Relaxed structures from a DFT study of interstitial H in amorphous In-Ga oxide (In:Ga = 1:1)

They can include metastable forms and reference structures, such as a clean host or a free molecule. Learned potentials proposed many of the starting structures, and made any amorphous part.

A periodic cell (Ga36HIn36O108, charge +1), relaxed in HSE06:
181
Lattice="13.2056 0 0 0 13.2056 0 0 0 13.2056" pbc="T T T"
Ga 1.878 6.457 0.159
H 5.734 6.141 0.327
In 10.554 4.571 0.509
O 6.331 8.577 0.58
Ga 12.511 8.613 0.605
In 1.06 3.308 0.653
O 9.158 6.378 0.874
O 9.877 2.39 0.997
O 4.613 3.117 0.962
O 7.423 3.177 0.96
Ga 2.342 9.417 1.049
In 6.496 12.707 0.954
O 2.912 7.667 1.052
O 1.658 11.813 1.417
O 4.5 0.045 1.55
O 1.621 5.169 1.462
O 11.759 11.201 1.469
In 11.565 1.42 1.617
Ga 6.064 4.179 1.569
O 0.583 9.373 1.682
Ga 7.475 9.511 1.685
O 5.298 5.905 1.798
O 7.779 11.315 1.756
O 2.161 1.845 1.878
O 9.285 9.254 1.886
In 4.821 8.069 1.986
Ga 3.984 1.764 2.059
Ga 9.924 7.537 2.095
O 11.733 7.894 2.106
O 3.698 9.91 2.19
O 13.002 2.767 2.447
In 9.783 11.301 2.394
Ga 0.146 11.538 2.438
In 8.515 1.924 2.472
O 10.574 4.826 2.555
O 10.08 0.234 2.694
O 6.91 0.71 2.708
In 3.59 11.84 2.751
O 12.887 0.118 2.936
O 6.471 8.939 3.114
Ga 0.93 1.48 3.205
O 6.746 4.435 3.276
In 2.242 5.799 3.395
Ga 12.942 8.642 3.417
Ga 5.352 5.665 3.733
O 9.305 7.067 3.748
O 3.957 7.156 3.74
In 12.054 4.14 3.802
In 8.708 5.042 3.803
O 4.473 1.839 3.855
O 0.856 7.317 3.946
O 0.187 10.494 3.991
O 3.851 4.569 4.074
Ga 5.905 0.673 4.246
O 8.956 2.983 4.152
O 2.203 12.389 4.185
O 4.965 12.249 4.434
In 11.202 0.123 4.512
O 10.367 11.226 4.486
O 0.813 4.649 4.589
O 11.621 2.276 4.764
O 6.491 6.672 4.827
Ga 7.023 8.424 4.758
O 1.544 1.779 4.872
O 11.684 8.736 4.854
O 11.53 5.588 5.248
Ga 4.223 3.2 5.306
Ga 10.107 7.779 5.261
O 7.539 11.749 5.316
O 8.628 9.016 5.417
Ga 1.522 11.062 5.444
Ga 2.695 0.459 5.49
Ga 9.941 2.428 5.572
In 3.933 8.067 5.604
Ga 11.965 10.515 5.62
Ga 5.802 11.151 5.684
O 9.584 0.634 5.788
O 6.679 1.206 5.826
O 8.737 5.288 5.839
In 0.153 6.473 5.758
O 5.694 9.302 5.766
O 12.504 12.417 5.786
O 2.779 9.758 5.869
Ga 9.069 10.751 5.858
O 5.813 3.822 5.976
In 0.994 3.337 6.219
O 3.8 1.597 6.388
O 2.256 6.858 6.362
Ga 7.986 0.09 6.525
In 6.851 5.643 6.667
O 0.312 10.313 6.696
O 3.015 3.924 6.808
O 2.163 12.413 6.763
In 10.439 5.179 7.027
O 4.821 6.613 7.012
O 10.385 7.349 6.994
O 10.641 10.379 7.04
Ga 6.657 2.689 7.205
O 10.198 3.096 7.216
Ga 3.258 5.689 7.424
O 5.475 11.673 7.432
O 13.15 4.752 7.514
O 0.002 7.672 7.484
O 0.355 1.921 7.568
In 1.673 8.959 7.581
O 8.555 11.731 7.559
In 12.991 13.157 7.641
O 7.374 7.239 7.985
O 7.838 1.314 8.098
O 7.377 4.209 8.119
Ga 3.514 2.293 8.156
In 3.577 11.982 8.245
In 11.405 8.574 8.348
O 10.992 0.045 8.431
O 5.289 2.64 8.528
O 3.54 8.777 8.544
In 5.49 7.982 8.638
Ga 10.229 11.584 8.58
In 9.803 1.785 8.833
In 6.99 11.272 8.942
O 10.098 5.706 8.988
In 0.537 6.218 8.999
O 3.49 0.636 9.132
O 2.584 5.784 9.111
Ga 8.752 7.004 9.142
In 13.079 3.231 9.163
O 0.788 12.436 9.292
O 2.278 2.914 9.419
O 9.67 8.523 9.543
O 1.155 9.573 9.629
O 11.513 10.507 9.591
O 11.021 3.264 9.83
O 6.351 9.534 9.753
In 6.135 1.428 9.943
O 5.416 6.324 9.853
O 12.428 7.492 9.905
In 6.512 4.613 9.966
Ga 0.045 10.955 10.083
O 3.751 11.201 10.116
O 8.923 11.462 10.088
O 6.306 12.672 10.25
In 1.769 0.942 10.356
O 13.098 1.654 10.518
O 0.511 4.747 10.478
Ga 2.407 4.433 10.637
Ga 10.086 4.839 10.602
In 2.99 9.343 10.57
O 8.251 5.925 10.699
O 7.282 2.895 10.761
O 9.68 1.08 10.924
O 4.494 4.237 11.081
In 9.872 9.731 11.206
Ga 4.519 6.356 11.445
O 4.444 8.261 11.538
In 4.5 12.551 11.497
Ga 8.956 12.695 11.512
Ga 12.108 7.159 11.61
In 11.469 2.122 11.675
O 4.962 1.377 11.75
O 2.741 5.977 11.843
O 10.977 5.821 11.94
In 6.109 9.527 11.871
O 9.697 3.699 12.013
O 8.149 8.921 12.014
O 13.17 11.358 11.95
O 2.496 13.101 11.99
O 2.317 3.098 12.204
Ga 4.168 2.912 12.326
O 11.403 8.768 12.37
O 10.05 11.489 12.432
In 8.257 2.334 12.48
In 7.97 6.946 12.521
O 2.387 10.092 12.546
O 6.043 6.035 12.595
O 7.845 0.295 12.768
O 5.597 11.349 12.775
Ga 1.613 11.75 12.767
O 0.272 7.266 12.895
Ga 11.723 11.934 12.95
O 11.965 0.515 13.041
O 12.294 3.343 13.19

A periodic cell (Ga36HIn36O108, charge +1), relaxed in r2SCAN:
181
Lattice="13.2056 0 0 0 13.2056 0 0 0 13.2056" pbc="T T T"
O 12.209 3.291 0.009
Ga 1.797 6.437 0.163
In 10.531 4.635 0.501
In 1.014 3.227 0.614
O 6.376 8.447 0.554
Ga 12.495 8.847 0.631
O 4.364 3.237 0.792
O 7.134 3.375 0.839
Ga 5.734 4.534 0.764
O 9.092 6.371 0.929
Ga 2.425 9.329 1.046
In 6.572 12.766 1.018
O 9.664 2.576 1.141
O 2.936 7.55 1.101
O 1.552 5.11 1.439
O 11.851 11.024 1.374
O 1.73 11.853 1.416
O 4.567 0.116 1.538
In 11.362 1.474 1.598
O 0.691 9.4 1.723
Ga 7.484 9.486 1.65
O 2.169 1.812 1.83
O 9.3 9.243 1.801
O 7.755 11.293 1.817
Ga 4.001 1.851 2.012
O 5.538 5.859 2.021
In 4.882 7.962 1.996
Ga 9.97 7.535 2.085
O 11.748 8.031 2.108
O 3.795 9.871 2.147
In 9.816 11.255 2.348
O 12.965 2.638 2.413
Ga 0.216 11.463 2.41
H 7.337 5.034 2.478
O 10.864 5.12 2.479
In 8.16 2.542 2.585
O 10.17 0.109 2.657
O 7.002 0.863 2.73
In 3.635 11.836 2.679
O 12.909 0.011 2.917
Ga 0.946 1.358 3.144
O 6.515 8.889 3.094
O 7.383 4.513 3.296
In 2.263 5.794 3.36
Ga 12.976 8.644 3.431
In 12.17 4.098 3.708
O 4.516 1.889 3.8
O 3.986 7.113 3.766
O 9.364 7.222 3.802
Ga 5.387 5.592 3.855
O 0.86 7.289 3.924
O 3.873 4.522 4.019
O 0.207 10.473 4.015
O 9.582 3.053 4.059
In 9.306 5.165 4.064
Ga 5.928 0.708 4.218
O 2.248 12.329 4.158
O 4.991 12.287 4.409
In 11.259 0.038 4.451
O 10.384 11.163 4.493
O 0.848 4.652 4.578
O 1.653 1.751 4.77
Ga 7.041 8.421 4.758
O 6.521 6.653 4.864
O 11.767 8.713 4.927
O 12.021 2.323 5.006
O 11.468 5.488 5.185
Ga 4.161 3.174 5.301
Ga 10.122 7.928 5.341
O 7.544 11.816 5.31
Ga 2.753 0.412 5.44
Ga 1.535 11.047 5.449
O 8.598 9.059 5.509
Ga 10.243 2.406 5.638
In 3.945 8.06 5.614
O 6.776 1.312 5.742
In 0.118 6.453 5.728
O 5.705 9.323 5.743
Ga 11.994 10.505 5.657
Ga 5.808 11.184 5.688
O 9.688 0.653 5.758
O 12.541 12.39 5.787
O 5.808 3.869 5.853
O 2.787 9.745 5.886
Ga 9.071 10.808 5.871
O 8.798 5.25 6.017
In 0.755 3.175 6.09
O 3.865 1.535 6.35
O 2.237 6.845 6.339
Ga 8.044 0.16 6.486
In 6.877 5.657 6.709
O 2.158 12.418 6.746
O 2.945 3.862 6.752
O 0.333 10.32 6.757
O 4.8 6.576 7.015
O 10.447 7.341 7.012
In 10.569 5.171 7.14
O 10.652 10.374 7.059
Ga 6.639 2.727 7.151
O 10.292 3.075 7.292
Ga 3.216 5.629 7.373
O 5.447 11.696 7.435
O 12.981 4.72 7.488
O 13.191 7.636 7.484
O 8.585 11.784 7.548
O 0.428 1.835 7.592
In 1.675 8.907 7.589
In 13.045 13.076 7.671
O 7.366 7.255 8.026
O 7.83 1.327 8.065
Ga 3.461 2.271 8.092
O 7.327 4.203 8.146
In 3.513 11.96 8.29
O 11.027 0.042 8.443
O 5.247 2.638 8.437
In 11.414 8.601 8.383
O 3.544 8.78 8.555
Ga 10.247 11.591 8.597
In 5.472 7.961 8.651
In 9.786 1.775 8.866
In 6.99 11.281 8.916
In 0.458 6.184 8.999
In 13.068 3.174 9.139
O 2.524 5.767 9.059
O 10.077 5.754 9.055
O 3.526 0.643 9.155
Ga 8.721 7.042 9.225
O 0.92 12.375 9.304
O 2.223 2.898 9.354
O 9.642 8.581 9.528
O 11.544 10.525 9.609
O 1.156 9.518 9.658
O 6.357 9.53 9.745
In 6.082 1.419 9.866
O 11.017 3.294 9.859
O 5.33 6.306 9.877
O 12.401 7.497 9.941
In 6.497 4.638 10.03
Ga 0.084 10.937 10.103
O 3.828 11.153 10.149
O 8.931 11.456 10.083
O 6.406 12.679 10.298
In 1.787 0.981 10.417
O 13.041 1.549 10.463
Ga 2.39 4.429 10.546
O 0.484 4.704 10.472
Ga 10.085 4.866 10.646
In 3.001 9.303 10.592
O 7.241 2.874 10.743
O 8.206 5.97 10.761
O 9.65 1.084 10.915
O 4.335 4.137 10.986
In 9.835 9.741 11.23
Ga 4.475 6.329 11.502
In 4.562 12.514 11.534
Ga 8.9 12.708 11.501
In 11.448 2.109 11.644
O 4.455 8.229 11.614
O 4.984 1.341 11.739
Ga 12.11 7.226 11.671
O 2.686 5.934 11.856
In 6.121 9.54 11.859
O 9.651 3.718 12.027
O 11.007 5.845 11.97
O 8.131 8.884 12.017
O 13.19 11.372 11.963
O 2.544 13.066 12.003
O 2.147 2.893 12.074
Ga 3.997 2.782 12.197
O 11.395 8.841 12.376
In 8.179 2.385 12.52
O 5.954 5.714 12.548
O 10.001 11.511 12.469
In 7.772 6.919 12.635
O 2.402 10.047 12.559
O 7.854 0.337 12.791
O 5.653 11.33 12.846
Ga 1.65 11.722 12.777
O 0.273 7.397 12.94
Ga 11.707 11.938 12.931
O 11.867 0.525 13.06

A periodic cell (Ga36HIn36O108, charge +1), relaxed in HSE06:
181
Lattice="13.2056 0 0 0 13.2056 0 0 0 13.2056" pbc="T T T"
O 12.235 3.312 0.007
Ga 1.829 6.44 0.175
In 10.561 4.623 0.527
In 1.032 3.249 0.631
O 6.377 8.475 0.554
Ga 12.513 8.781 0.625
Ga 5.724 4.547 0.74
O 4.402 3.207 0.782
O 7.152 3.42 0.813
O 9.121 6.382 0.932
Ga 2.414 9.367 1.037
In 6.568 12.773 0.981
O 2.949 7.6 1.057
O 9.656 2.568 1.182
O 11.845 11.045 1.387
O 1.729 11.814 1.406
O 4.57 0.11 1.543
O 1.601 5.122 1.462
In 11.362 1.475 1.626
O 0.679 9.37 1.714
Ga 7.468 9.51 1.662
O 9.284 9.268 1.815
O 7.75 11.312 1.795
O 2.183 1.832 1.86
Ga 4.015 1.844 2.017
O 5.46 5.885 1.969
In 4.863 7.989 1.982
Ga 9.953 7.574 2.09
O 11.744 8.002 2.103
O 3.796 9.895 2.128
O 12.981 2.648 2.396
H 7.336 5.164 2.423
In 9.811 11.265 2.363
Ga 0.208 11.467 2.41
O 10.821 4.961 2.542
In 8.095 2.592 2.564
O 10.187 0.09 2.652
O 6.979 0.887 2.694
In 3.64 11.843 2.684
O 12.929 0.012 2.91
Ga 0.937 1.373 3.149
O 6.521 8.862 3.089
O 7.326 4.635 3.23
In 2.268 5.788 3.401
Ga 12.97 8.631 3.436
O 3.961 7.131 3.746
O 4.537 1.89 3.806
In 12.19 4.038 3.772
Ga 5.406 5.615 3.801
O 9.404 7.201 3.799
O 0.819 7.25 3.944
O 0.229 10.461 4
O 3.912 4.54 4.056
In 9.268 5.156 4.074
Ga 5.942 0.685 4.204
O 9.202 3.07 4.23
O 2.27 12.332 4.168
O 5.028 12.256 4.364
In 11.252 0.047 4.451
O 10.378 11.155 4.488
O 0.864 4.623 4.598
O 1.572 1.747 4.81
O 11.778 2.192 4.796
Ga 7.033 8.412 4.763
O 6.47 6.664 4.882
O 11.745 8.727 4.907
O 11.491 5.415 5.233
Ga 4.242 3.172 5.303
O 7.554 11.773 5.312
Ga 10.12 7.908 5.357
Ga 1.543 11.031 5.439
Ga 2.697 0.427 5.457
O 8.595 9.03 5.516
Ga 10.118 2.354 5.617
In 3.946 8.047 5.605
O 5.69 9.316 5.716
Ga 11.988 10.502 5.653
Ga 5.816 11.166 5.66
O 9.655 0.588 5.784
O 6.722 1.234 5.782
In 0.111 6.436 5.764
O 12.524 12.381 5.784
O 5.875 3.832 5.878
O 2.792 9.73 5.894
Ga 9.079 10.784 5.867
O 8.79 5.441 6.018
In 1.001 3.28 6.196
O 3.81 1.563 6.348
O 2.259 6.818 6.318
Ga 8.022 0.119 6.5
In 6.86 5.668 6.728
O 0.336 10.304 6.724
O 2.166 12.401 6.746
O 3.03 3.897 6.775
O 4.817 6.604 7.037
O 10.539 7.338 7.011
In 10.518 5.169 7.137
O 10.645 10.372 7.055
Ga 6.67 2.703 7.179
O 10.261 3.081 7.249
Ga 3.245 5.668 7.401
O 5.462 11.665 7.41
O 0.321 1.898 7.533
O 13.106 4.745 7.491
O 0.033 7.642 7.501
In 1.681 8.937 7.595
O 8.564 11.752 7.56
In 12.999 13.124 7.638
O 7.865 1.34 8.068
Ga 3.509 2.238 8.131
O 7.36 7.248 8.073
O 7.307 4.217 8.163
In 3.562 11.968 8.245
O 11.008 0.032 8.435
In 11.441 8.59 8.404
O 5.287 2.563 8.456
O 3.525 8.735 8.577
Ga 10.236 11.578 8.592
In 5.468 7.961 8.685
In 9.822 1.775 8.846
In 6.992 11.266 8.913
In 0.511 6.195 9.009
O 3.474 0.614 9.138
In 13.07 3.196 9.139
O 10.063 5.733 9.057
O 2.557 5.764 9.082
O 2.228 2.881 9.334
Ga 8.726 7.034 9.252
O 0.826 12.422 9.28
O 9.675 8.552 9.553
O 1.154 9.565 9.648
O 11.535 10.514 9.598
O 11.023 3.296 9.844
O 6.34 9.543 9.752
In 6.165 1.435 9.917
O 5.339 6.301 9.892
O 12.429 7.475 9.942
In 6.515 4.654 10.056
Ga 0.062 10.966 10.091
O 3.789 11.164 10.106
O 8.93 11.457 10.092
O 6.343 12.675 10.226
In 1.756 0.947 10.379
O 13.049 1.593 10.471
O 0.511 4.705 10.459
Ga 2.409 4.409 10.558
In 2.991 9.325 10.583
Ga 10.095 4.856 10.658
O 7.261 2.907 10.791
O 8.229 5.959 10.79
O 9.679 1.09 10.9
O 4.348 4.11 10.979
In 9.841 9.732 11.237
Ga 4.48 6.359 11.505
In 4.544 12.512 11.479
Ga 8.958 12.716 11.501
O 4.458 8.254 11.584
O 4.98 1.324 11.719
In 11.464 2.127 11.652
Ga 12.115 7.202 11.665
O 2.717 5.92 11.875
In 6.126 9.544 11.862
O 9.702 3.692 12.047
O 11.012 5.831 11.981
O 8.128 8.867 11.997
O 13.184 11.415 11.951
O 2.533 13.066 11.97
O 2.159 2.92 12.096
Ga 4.002 2.765 12.19
O 11.412 8.821 12.372
O 10.028 11.502 12.45
In 8.217 2.389 12.545
O 5.967 5.735 12.536
O 2.385 10.058 12.54
In 7.789 6.923 12.647
O 7.852 0.344 12.748
O 5.654 11.353 12.794
Ga 1.645 11.732 12.765
O 0.276 7.347 12.938
Ga 11.716 11.951 12.953
O 11.822 0.543 13.073

A periodic cell (Ga36HIn36O108, charge +1), relaxed in r2SCAN:
181
Lattice="13.2056 0 0 0 13.2056 0 0 0 13.2056" pbc="T T T"
Ga 1.93 6.462 0.094
In 0.971 3.095 0.477
In 10.492 4.597 0.517
O 7.001 3.102 0.648
O 6.398 8.46 0.568
Ga 12.558 8.641 0.585
O 4.361 3.309 0.882
O 9.141 6.375 0.868
Ga 5.945 4.571 1.001
O 2.902 7.663 1.034
In 6.56 12.764 1.003
Ga 2.378 9.42 1.064
O 9.642 2.6 1.225
H 2.821 4.647 1.315
O 1.886 4.943 1.261
O 1.703 11.818 1.442
O 4.535 0.122 1.521
O 11.814 11.133 1.452
O 9.312 9.266 1.742
O 0.626 9.37 1.682
Ga 7.484 9.488 1.673
In 11.304 1.493 1.761
O 2.146 1.803 1.829
O 7.735 11.292 1.823
O 5.034 5.927 1.879
Ga 3.987 1.856 2.005
Ga 9.955 7.558 2.039
In 4.825 8.029 1.995
O 11.752 7.927 2.075
O 3.756 9.919 2.17
O 12.975 2.763 2.341
In 9.788 11.255 2.378
Ga 0.16 11.571 2.445
In 7.969 2.578 2.486
O 10.616 4.984 2.558
O 10.103 0.076 2.714
O 6.958 0.81 2.723
In 3.612 11.877 2.707
O 6.951 4.543 2.841
O 12.893 0.115 2.944
O 6.511 8.907 3.116
Ga 0.897 1.503 3.163
Ga 12.924 8.687 3.381
In 12.113 4.166 3.715
Ga 5.454 5.551 3.655
O 9.275 7.248 3.701
O 4.474 1.849 3.816
In 8.773 5.239 3.846
O 4.043 7.261 3.853
In 2.353 5.962 4.013
O 0.798 7.359 3.979
O 0.185 10.5 3.997
O 3.93 4.553 4.092
Ga 5.897 0.65 4.206
O 2.226 12.377 4.197
O 8.748 3.204 4.336
O 5.009 12.207 4.372
In 11.19 0.039 4.505
O 11.491 2.248 4.517
O 10.37 11.099 4.534
O 0.806 4.633 4.571
O 6.632 6.544 4.732
Ga 7.076 8.358 4.737
O 1.51 1.815 4.845
O 11.727 8.627 4.896
O 11.49 5.492 5.195
Ga 4.277 3.159 5.29
O 7.569 11.684 5.3
Ga 9.985 7.572 5.425
Ga 2.644 0.493 5.465
Ga 9.911 2.414 5.476
Ga 1.488 11.101 5.455
O 8.611 8.895 5.625
Ga 11.942 10.455 5.632
In 3.978 8.157 5.708
Ga 5.821 11.13 5.664
O 9.585 0.624 5.766
O 6.669 1.173 5.785
In 13.004 6.807 5.762
O 5.775 9.273 5.786
O 12.524 12.384 5.785
O 5.915 3.827 5.85
O 8.956 5.824 5.906
Ga 9.074 10.668 5.906
O 2.833 9.878 5.986
O 2.371 6.68 6.115
In 0.952 3.404 6.225
O 3.842 1.54 6.362
Ga 7.988 0.051 6.472
In 6.944 5.691 6.671
O 0.3 10.318 6.722
O 3.052 3.88 6.756
O 2.092 12.494 6.793
O 4.915 6.611 7.028
O 10.927 7.289 6.988
Ga 6.721 2.688 7.123
O 10.172 3.066 7.143
In 10.625 5.098 7.122
O 10.665 10.327 7.098
Ga 3.337 5.656 7.34
O 5.468 11.685 7.408
O 0.25 1.96 7.51
O 8.584 11.723 7.549
O 12.991 4.756 7.567
O 0.275 7.715 7.565
In 13.044 13.152 7.641
In 1.739 9.155 7.717
O 7.818 1.281 8.037
O 7.472 4.208 8.03
Ga 3.547 2.306 8.096
O 7.432 7.246 8.058
In 3.567 12.056 8.255
O 11.027 0.032 8.424
O 5.319 2.729 8.431
In 11.554 8.634 8.443
O 3.563 8.674 8.607
Ga 10.264 11.571 8.591
In 5.536 7.933 8.707
In 9.775 1.759 8.788
In 7.004 11.254 8.913
O 2.653 5.722 9.02
O 10.103 5.71 9.013
In 0.607 6.181 8.987
O 3.666 0.698 9.203
In 13.061 3.203 9.19
O 2.237 2.889 9.289
Ga 8.782 7.011 9.252
O 0.912 12.507 9.317
O 9.757 8.52 9.542
O 11.603 10.549 9.624
O 1.214 9.674 9.728
In 6.053 1.386 9.83
O 10.986 3.25 9.8
O 6.363 9.53 9.767
In 6.551 4.568 9.923
O 5.447 6.276 9.927
O 12.54 7.475 9.943
O 3.844 11.184 10.097
O 8.958 11.392 10.072
Ga 0.103 11.075 10.15
O 6.425 12.659 10.283
In 1.847 1.051 10.46
Ga 2.51 4.406 10.524
O 0.607 4.72 10.488
O 13.093 1.63 10.565
O 7.348 2.81 10.571
Ga 10.041 4.804 10.615
In 3.075 9.332 10.633
O 8.258 5.891 10.735
O 9.662 1.029 10.871
O 4.43 4.084 10.968
In 9.91 9.704 11.24
In 4.588 12.515 11.524
Ga 8.937 12.648 11.477
Ga 4.632 6.297 11.572
Ga 12.133 7.092 11.622
O 4.529 8.213 11.614
In 11.403 2.096 11.661
O 5.083 1.336 11.784
O 2.827 5.922 11.819
O 10.962 5.787 11.926
In 6.178 9.536 11.888
O 2.274 2.837 12.042
O 9.664 3.634 12.022
O 8.173 8.836 11.958
O 13.184 11.492 11.999
O 2.585 13.079 12.01
Ga 4.145 2.81 12.277
O 11.477 8.745 12.338
In 8.171 2.283 12.393
O 10.061 11.477 12.439
O 6.088 5.655 12.624
In 7.815 6.893 12.594
O 2.396 10.092 12.552
O 7.898 0.253 12.775
O 5.647 11.32 12.842
Ga 1.653 11.768 12.794
O 0.271 7.168 12.952
Ga 11.703 12.006 13.009
O 12.221 3.394 13.119
O 11.808 0.602 13.159

A periodic cell (Ga36HIn36O108, charge +1), relaxed in HSE06:
181
Lattice="13.2056 0 0 0 13.2056 0 0 0 13.2056" pbc="T T T"
Ga 1.933 6.462 0.08
In 0.967 3.091 0.471
In 10.51 4.59 0.516
O 6.388 8.486 0.574
Ga 12.564 8.622 0.573
O 7.037 3.154 0.653
O 4.384 3.297 0.877
O 9.171 6.389 0.855
Ga 5.94 4.583 0.996
O 2.922 7.663 1.002
Ga 2.384 9.414 1.048
In 6.565 12.77 0.989
O 9.643 2.591 1.227
O 1.865 4.936 1.219
H 2.792 4.648 1.314
O 1.698 11.81 1.434
O 4.544 0.117 1.541
O 11.814 11.141 1.457
In 11.299 1.481 1.749
O 0.635 9.346 1.667
Ga 7.471 9.505 1.681
O 2.148 1.823 1.841
O 9.296 9.275 1.778
O 7.744 11.306 1.807
O 5.071 5.936 1.907
Ga 3.989 1.855 2.008
Ga 9.954 7.571 2.044
In 4.819 8.027 2.007
O 11.749 7.941 2.067
O 3.759 9.926 2.145
O 12.956 2.741 2.325
In 9.79 11.255 2.397
Ga 0.163 11.576 2.445
In 7.972 2.595 2.485
O 10.643 4.958 2.555
O 10.134 0.063 2.72
O 6.959 0.833 2.7
In 3.619 11.869 2.707
O 6.984 4.556 2.872
O 12.907 0.11 2.955
O 6.507 8.9 3.113
Ga 0.891 1.513 3.164
Ga 12.934 8.689 3.368
In 12.135 4.151 3.716
Ga 5.479 5.538 3.672
O 9.297 7.22 3.704
O 4.497 1.872 3.809
In 8.815 5.219 3.85
O 4.004 7.282 3.85
O 0.763 7.334 3.998
O 0.192 10.492 3.983
O 3.948 4.576 4.128
In 2.346 5.963 4.086
Ga 5.906 0.66 4.19
O 2.254 12.344 4.212
O 8.786 3.196 4.32
O 5.037 12.209 4.345
In 11.209 0.043 4.506
O 11.512 2.244 4.532
O 0.847 4.554 4.523
O 10.37 11.1 4.536
Ga 7.045 8.368 4.744
O 6.6 6.564 4.771
O 1.481 1.784 4.856
O 11.713 8.637 4.88
O 11.53 5.444 5.226
Ga 4.286 3.158 5.298
O 7.582 11.686 5.307
Ga 9.932 7.575 5.441
Ga 2.614 0.478 5.479
Ga 9.929 2.408 5.476
Ga 1.508 11.067 5.455
O 8.59 8.904 5.613
Ga 11.939 10.457 5.633
In 3.992 8.146 5.712
Ga 5.831 11.147 5.652
O 9.596 0.622 5.752
O 6.672 1.163 5.78
In 12.909 6.898 5.756
O 5.759 9.293 5.77
O 12.505 12.376 5.805
O 5.924 3.818 5.869
O 8.957 5.826 5.91
Ga 9.078 10.672 5.907
O 2.83 9.84 6.003
O 2.397 6.688 6.136
In 0.951 3.407 6.227
O 3.814 1.542 6.35
Ga 8.002 0.062 6.468
In 6.942 5.697 6.69
O 0.304 10.281 6.688
O 3.051 3.881 6.761
O 2.104 12.46 6.798
O 10.927 7.299 6.973
Ga 6.718 2.684 7.141
O 10.159 3.074 7.139
In 10.635 5.091 7.126
O 4.922 6.619 7.055
O 10.655 10.322 7.097
Ga 3.35 5.653 7.349
O 5.475 11.679 7.397
O 0.256 1.964 7.515
O 12.99 4.729 7.59
O 0.27 7.705 7.564
O 8.576 11.726 7.554
In 13.019 13.171 7.64
In 1.735 9.137 7.718
O 7.849 1.306 8.019
Ga 3.534 2.294 8.094
O 7.426 4.223 8.059
O 7.425 7.248 8.079
In 3.597 12.065 8.236
O 11.011 0.029 8.419
O 5.312 2.674 8.426
In 11.545 8.623 8.457
O 3.553 8.663 8.623
Ga 10.254 11.568 8.59
In 5.529 7.936 8.733
In 9.793 1.761 8.781
In 6.999 11.265 8.911
O 2.65 5.722 9.017
O 10.083 5.697 9.005
In 0.609 6.166 8.969
O 3.608 0.689 9.186
In 13.076 3.205 9.199
O 2.241 2.889 9.296
Ga 8.775 7.002 9.266
O 0.847 12.523 9.314
O 9.764 8.501 9.56
O 11.59 10.539 9.612
O 1.21 9.687 9.713
O 10.993 3.247 9.797
O 6.357 9.548 9.764
In 6.047 1.415 9.869
O 5.458 6.284 9.948
O 12.541 7.454 9.926
In 6.559 4.587 9.956
Ga 0.087 11.074 10.141
O 3.821 11.194 10.075
O 8.95 11.402 10.078
O 6.367 12.677 10.227
In 1.833 1.04 10.447
Ga 2.521 4.411 10.515
O 0.621 4.725 10.478
O 13.099 1.648 10.574
O 7.325 2.829 10.614
Ga 10.06 4.8 10.616
In 3.067 9.353 10.62
O 8.269 5.894 10.756
O 9.675 1.039 10.864
O 4.431 4.074 10.966
In 9.896 9.698 11.244
In 4.572 12.511 11.499
Ga 8.967 12.661 11.48
Ga 4.632 6.335 11.581
Ga 12.137 7.09 11.609
O 4.529 8.244 11.591
In 11.409 2.097 11.657
O 5.049 1.326 11.78
O 2.843 5.924 11.817
O 10.987 5.772 11.921
In 6.178 9.543 11.889
O 9.679 3.632 12.025
O 8.162 8.829 11.955
O 13.179 11.49 11.993
O 2.571 13.062 11.986
O 2.267 2.831 12.053
Ga 4.129 2.811 12.274
O 11.476 8.737 12.329
In 8.188 2.298 12.411
O 10.073 11.471 12.422
O 2.388 10.09 12.541
O 6.081 5.693 12.639
In 7.823 6.898 12.608
O 7.889 0.267 12.747
O 5.663 11.344 12.805
Ga 1.647 11.761 12.789
O 0.277 7.169 12.932
Ga 11.706 11.997 13.012
O 12.224 3.382 13.115
O 11.779 0.594 13.152
